Relaxed structures from a DFT study of SiMe2(NMe2)2 adsorbed on TiN(111), with a full layer of O in the places of the next N, and H on one O in three

They can include metastable forms and reference structures, such as a clean host or a free molecule. Learned potentials proposed many of the starting structures, and made any amorphous part.

A slab (C6H22N38O24SiTi48), relaxed in vdW-DF2 with the first 48 atoms held:
139
Lattice="10.6041 0 0 -5.3021 9.1834 0 0 0 31.7688" pbc="T T F"
O 1.768 0 5.124
O 7.069 0 5.124
O -0.883 1.531 5.124
O 4.418 1.531 5.124
O 1.768 3.061 5.124
O 7.069 3.061 5.124
O -0.883 4.592 5.124
O 4.418 4.592 5.124
O -3.535 6.122 5.124
O 1.768 6.122 5.124
O -0.883 7.653 5.124
O 4.418 7.653 5.124
Ti 3.534 0 6.098
Ti 8.837 0 6.098
Ti 0.883 1.531 6.098
Ti 6.186 1.531 6.098
Ti -1.768 3.061 6.098
Ti 3.534 3.061 6.098
Ti 0.883 4.592 6.098
Ti 6.186 4.592 6.098
Ti -1.768 6.122 6.098
Ti 3.534 6.122 6.098
Ti -4.418 7.653 6.098
Ti 0.883 7.653 6.098
N 0 0 7.348
N 5.302 0 7.348
N 2.651 1.531 7.348
N 7.953 1.531 7.348
N 0 3.061 7.348
N 5.302 3.061 7.348
N -2.651 4.592 7.348
N 2.651 4.592 7.348
N 0 6.122 7.348
N 5.302 6.122 7.348
N -2.651 7.653 7.348
N 2.651 7.653 7.348
Ti 1.768 0 8.597
Ti 7.069 0 8.597
Ti -0.883 1.531 8.597
Ti 4.418 1.531 8.597
Ti 1.768 3.061 8.597
Ti 7.069 3.061 8.597
Ti -0.883 4.592 8.597
Ti 4.418 4.592 8.597
Ti -3.535 6.122 8.597
Ti 1.768 6.122 8.597
Ti -0.883 7.653 8.597
Ti 4.418 7.653 8.597
N 3.532 9.18 9.849
N 0.882 1.535 9.853
N 6.184 1.535 9.853
N -1.762 3.062 9.852
N 3.54 3.062 9.853
N 0.882 4.589 9.85
N 6.183 4.587 9.851
N -1.769 6.128 9.853
N 3.533 6.127 9.852
N -4.415 7.654 9.852
N 0.888 7.654 9.851
N -1.77 9.179 9.851
Ti -0.001 0.001 11.099
Ti 2.651 1.531 11.1
Ti 7.955 1.53 11.098
Ti 0.004 3.068 11.13
Ti 5.305 3.061 11.131
Ti 2.653 4.59 11.098
Ti 7.952 4.59 11.099
Ti -0.002 6.124 11.097
Ti 5.301 6.12 11.099
Ti -2.654 7.656 11.128
Ti 2.652 7.656 11.131
Ti -0.001 9.18 11.098
N -0.881 1.536 12.365
N 4.42 1.539 12.365
N 1.757 3.061 12.366
N 7.058 3.063 12.365
N -0.879 4.582 12.364
N 4.422 4.584 12.369
N -3.53 6.129 12.365
N 1.771 6.13 12.361
N -0.892 7.653 12.367
N 4.409 7.653 12.361
N -3.528 9.174 12.366
N 1.772 9.174 12.362
Ti 3.586 0.084 13.589
Ti 8.872 0.061 13.594
Ti 0.928 1.449 13.576
Ti 6.229 1.454 13.567
Ti 3.439 3.069 13.585
Ti 8.743 3.059 13.576
Ti 0.931 4.674 13.577
Ti 6.231 4.677 13.59
Ti -1.716 6.043 13.578
Ti 3.57 6.065 13.583
Ti 0.813 7.657 13.591
Ti 6.092 7.653 13.577
O 2.649 1.528 14.61
O 7.952 1.528 14.609
O 2.648 4.594 14.615
O 7.952 4.588 14.609
O -0.002 6.12 14.606
O 5.302 6.12 14.609
O -0.002 9.179 14.609
O 5.3 9.177 14.607
O 0.001 3.065 14.722
O 5.301 3.056 14.727
O -2.653 7.65 14.724
O 2.651 7.657 14.722
H 5.306 3.026 15.697
H 0.007 3.083 15.692
H -2.661 7.642 15.694
H 2.654 7.645 15.743
H 6.864 1.194 16.801
H 9.109 1.51 16.839
H 1.575 5.632 16.798
H 3.959 5.766 16.949
H 0.101 0.802 17.096
H 0.544 6.943 17.371
H 5.577 0.214 17.486
H 4.763 7.237 17.498
N 2.638 7.339 17.49
C -0.742 1.298 17.596
C 1.473 6.403 17.563
C 6.494 0.757 17.73
C 3.911 6.58 17.674
H -0.381 2.253 18.01
H 6.24 1.566 18.422
H 1.405 5.913 18.545
Si 2.478 8.818 18.522
N 9.3 0.463 18.672
H 3.994 6.148 18.684
H -4.752 8.755 19.259
C 10.309 0.131 19.689
H 0.111 1.047 20.136
H 0.876 7.93 20.215
C 1.91 8.285 20.251
H 4.575 8.713 20.488
H 2.514 7.476 20.672
H 1.945 9.127 20.947

A slab (C6H22N38O24SiTi48), relaxed in rev-vdW-DF2 with the first 48 atoms held:
139
Lattice="10.362 0 0 -5.181 8.9737 0 0 0 31.0434" pbc="T T F"
O 1.727 0 5.007
O 6.908 0 5.007
O -0.863 1.496 5.007
O 4.317 1.496 5.007
O 1.727 2.991 5.007
O 6.908 2.991 5.007
O -0.863 4.487 5.007
O 4.317 4.487 5.007
O -3.454 5.982 5.007
O 1.727 5.982 5.007
O -0.863 7.479 5.007
O 4.317 7.479 5.007
Ti 3.454 0 5.958
Ti 8.635 0 5.958
Ti 0.863 1.496 5.958
Ti 6.045 1.496 5.958
Ti -1.727 2.991 5.958
Ti 3.454 2.991 5.958
Ti 0.863 4.487 5.958
Ti 6.045 4.487 5.958
Ti -1.727 5.982 5.958
Ti 3.454 5.982 5.958
Ti -4.317 7.479 5.958
Ti 0.863 7.479 5.958
N 0 0 7.18
N 5.181 0 7.18
N 2.591 1.496 7.18
N 7.772 1.496 7.18
N 0 2.991 7.18
N 5.181 2.991 7.18
N -2.591 4.487 7.18
N 2.591 4.487 7.18
N 0 5.982 7.18
N 5.181 5.982 7.18
N -2.591 7.479 7.18
N 2.591 7.479 7.18
Ti 1.727 0 8.401
Ti 6.908 0 8.401
Ti -0.863 1.496 8.401
Ti 4.317 1.496 8.401
Ti 1.727 2.991 8.401
Ti 6.908 2.991 8.401
Ti -0.863 4.487 8.401
Ti 4.317 4.487 8.401
Ti -3.454 5.982 8.401
Ti 1.727 5.982 8.401
Ti -0.863 7.479 8.401
Ti 4.317 7.479 8.401
N 0.864 1.498 9.628
N 6.042 1.501 9.63
N -1.722 2.992 9.63
N 3.459 2.993 9.63
N 0.862 4.483 9.629
N 6.044 4.486 9.627
N -1.727 5.984 9.627
N 3.451 5.988 9.63
N -4.315 7.478 9.627
N 0.865 7.479 9.63
N -1.728 8.972 9.625
N 3.451 8.97 9.628
Ti 5.182 0.005 10.854
Ti 10.358 -0.001 10.851
Ti 2.594 1.499 10.853
Ti 7.77 1.496 10.857
Ti 0.006 2.987 10.868
Ti 5.186 3.001 10.874
Ti -2.587 4.482 10.851
Ti 2.592 4.489 10.86
Ti 0.001 5.979 10.853
Ti 5.174 5.982 10.85
Ti -2.588 7.479 10.87
Ti 2.584 7.48 10.872
N -0.858 1.509 12.082
N 4.317 1.496 12.089
N 1.712 2.995 12.086
N 6.893 2.989 12.085
N -0.863 4.486 12.089
N 4.324 4.473 12.086
N -3.449 5.987 12.071
N 1.736 5.992 12.085
N -0.871 7.478 12.074
N 4.315 7.478 12.087
N -3.449 8.968 12.07
N 1.736 8.963 12.085
Ti 3.459 0.013 13.294
Ti 8.683 0.073 13.266
Ti 0.905 1.424 13.26
Ti 6.081 1.421 13.264
Ti 3.371 2.984 13.264
Ti 8.55 3 13.263
Ti 0.902 4.566 13.271
Ti 6.084 4.56 13.263
Ti 3.506 5.913 13.266
Ti -1.714 5.97 13.295
Ti 0.783 7.478 13.256
Ti 6.028 7.483 13.278
O 2.584 1.488 14.309
O 7.77 1.492 14.306
O 2.588 4.486 14.309
O 7.77 4.488 14.307
O -0.009 5.979 14.314
O 5.189 5.985 14.323
O -2.589 7.476 14.345
O -5.18 8.972 14.307
O -0.006 8.97 14.318
O -0.003 2.99 14.408
O 5.178 2.988 14.412
O 2.598 7.478 14.405
H -0.008 2.98 15.379
H 5.162 2.983 15.384
H 2.619 7.482 15.376
H -2.701 7.412 15.864
H 4.315 0.701 16.282
H 5.382 7.273 16.329
H 6.692 5.334 16.437
H 0.626 8.071 16.457
H 0.877 6.324 16.62
H -4.358 8.858 16.834
H -1.945 5.396 16.859
N -2.954 7.261 16.928
H 2.84 1.346 17.005
C -2.937 5.782 17.12
C -4.345 7.785 17.064
C 3.775 0.815 17.236
C 0.799 7.269 17.188
H 1.763 7.454 17.705
H 4.376 1.436 17.919
Si -1.714 8.141 18.023
H 5.647 7.602 18.082
H -3.184 5.535 18.164
N -0.284 7.212 18.167
H -0.106 5.137 18.605
C -0.118 6.122 19.112
H 1.809 0.02 19.663
H 0.841 6.223 19.654
C -2.565 8.249 19.691
H -0.925 6.112 19.857
H -3.001 7.298 20.032
H -1.837 8.575 20.448

A slab (C6H22N38O24SiTi48), relaxed in vdW-DF2 with the first 48 atoms held:
139
Lattice="10.6041 0 0 -5.3021 9.1834 0 0 0 31.7688" pbc="T T F"
O 1.768 0 5.124
O 7.069 0 5.124
O -0.883 1.531 5.124
O 4.418 1.531 5.124
O 1.768 3.061 5.124
O 7.069 3.061 5.124
O -0.883 4.592 5.124
O 4.418 4.592 5.124
O -3.535 6.122 5.124
O 1.768 6.122 5.124
O -0.883 7.653 5.124
O 4.418 7.653 5.124
Ti 3.534 0 6.098
Ti 8.837 0 6.098
Ti 0.883 1.531 6.098
Ti 6.186 1.531 6.098
Ti -1.768 3.061 6.098
Ti 3.534 3.061 6.098
Ti 0.883 4.592 6.098
Ti 6.186 4.592 6.098
Ti -1.768 6.122 6.098
Ti 3.534 6.122 6.098
Ti -4.418 7.653 6.098
Ti 0.883 7.653 6.098
N 0 0 7.348
N 5.302 0 7.348
N 2.651 1.531 7.348
N 7.953 1.531 7.348
N 0 3.061 7.348
N 5.302 3.061 7.348
N -2.651 4.592 7.348
N 2.651 4.592 7.348
N 0 6.122 7.348
N 5.302 6.122 7.348
N -2.651 7.653 7.348
N 2.651 7.653 7.348
Ti 1.768 0 8.597
Ti 7.069 0 8.597
Ti -0.883 1.531 8.597
Ti 4.418 1.531 8.597
Ti 1.768 3.061 8.597
Ti 7.069 3.061 8.597
Ti -0.883 4.592 8.597
Ti 4.418 4.592 8.597
Ti -3.535 6.122 8.597
Ti 1.768 6.122 8.597
Ti -0.883 7.653 8.597
Ti 4.418 7.653 8.597
N -1.768 6.125 9.849
N -4.415 7.653 9.849
N -1.768 9.182 9.847
N 0.885 1.532 9.851
N 6.183 1.537 9.854
N -1.761 3.062 9.854
N 3.541 3.063 9.854
N 0.882 4.587 9.853
N 6.185 4.591 9.851
N 3.531 6.128 9.853
N 0.885 7.654 9.853
N 3.531 9.179 9.852
Ti 5.303 0.009 11.098
Ti 2.657 1.535 11.099
Ti 7.951 1.531 11.105
Ti 0.01 3.051 11.126
Ti 5.311 3.079 11.133
Ti -2.645 4.586 11.097
Ti 2.653 4.593 11.108
Ti -0.002 6.115 11.097
Ti 5.292 6.123 11.094
Ti -2.648 7.655 11.131
Ti 2.639 7.655 11.131
Ti 5.297 9.181 11.094
N -3.531 6.123 12.35
N -3.531 9.182 12.349
N -0.879 1.543 12.365
N 4.418 1.53 12.371
N 1.754 3.065 12.369
N 7.056 3.058 12.369
N -0.884 4.592 12.37
N 4.424 4.579 12.37
N 1.776 6.131 12.367
N -0.889 7.652 12.353
N 4.417 7.652 12.368
N 1.777 9.175 12.367
Ti 3.54 0.011 13.614
Ti 8.896 0.086 13.578
Ti 0.933 1.448 13.571
Ti 6.226 1.44 13.578
Ti 3.437 3.05 13.577
Ti 8.736 3.076 13.576
Ti 0.928 4.685 13.582
Ti 6.232 4.676 13.571
Ti 3.601 6.041 13.58
Ti -1.753 6.112 13.619
Ti 0.791 7.654 13.56
Ti 6.169 7.659 13.587
O 2.648 1.52 14.625
O 7.952 1.528 14.616
O -2.65 4.598 14.625
O 2.649 4.592 14.618
O -0.011 6.117 14.624
O 5.312 6.13 14.638
O -2.651 7.651 14.642
O -5.3 9.18 14.619
O -0.008 9.18 14.63
O -0.002 3.06 14.722
O 5.301 3.058 14.728
O 2.659 7.653 14.721
H -0.005 3.055 15.691
H 5.291 3.053 15.696
H 2.674 7.657 15.688
H -2.85 7.584 16.293
H 4.372 0.643 16.692
H 5.442 7.608 16.725
H 6.611 5.571 16.811
H 0.803 6.455 16.937
H 0.618 8.205 16.889
H -2.273 5.49 17.209
H -4.43 9.137 17.216
N -3.124 7.444 17.315
C -4.499 8.076 17.448
H 2.938 1.301 17.462
C -3.222 5.941 17.485
C 0.741 7.354 17.557
C 3.857 0.74 17.65
H 1.68 7.471 18.117
H 4.485 1.324 18.331
Si -1.791 8.258 18.418
H 7.129 5.708 18.522
N -0.393 7.265 18.508
H 5.736 7.923 18.462
H -0.273 5.156 18.809
C -0.279 6.09 19.388
H 0.657 6.133 19.959
H -1.105 6.045 20.098
C -2.624 8.366 20.11
H -3.408 9.127 20.107
H -3.076 7.427 20.439
H -1.882 8.657 20.858
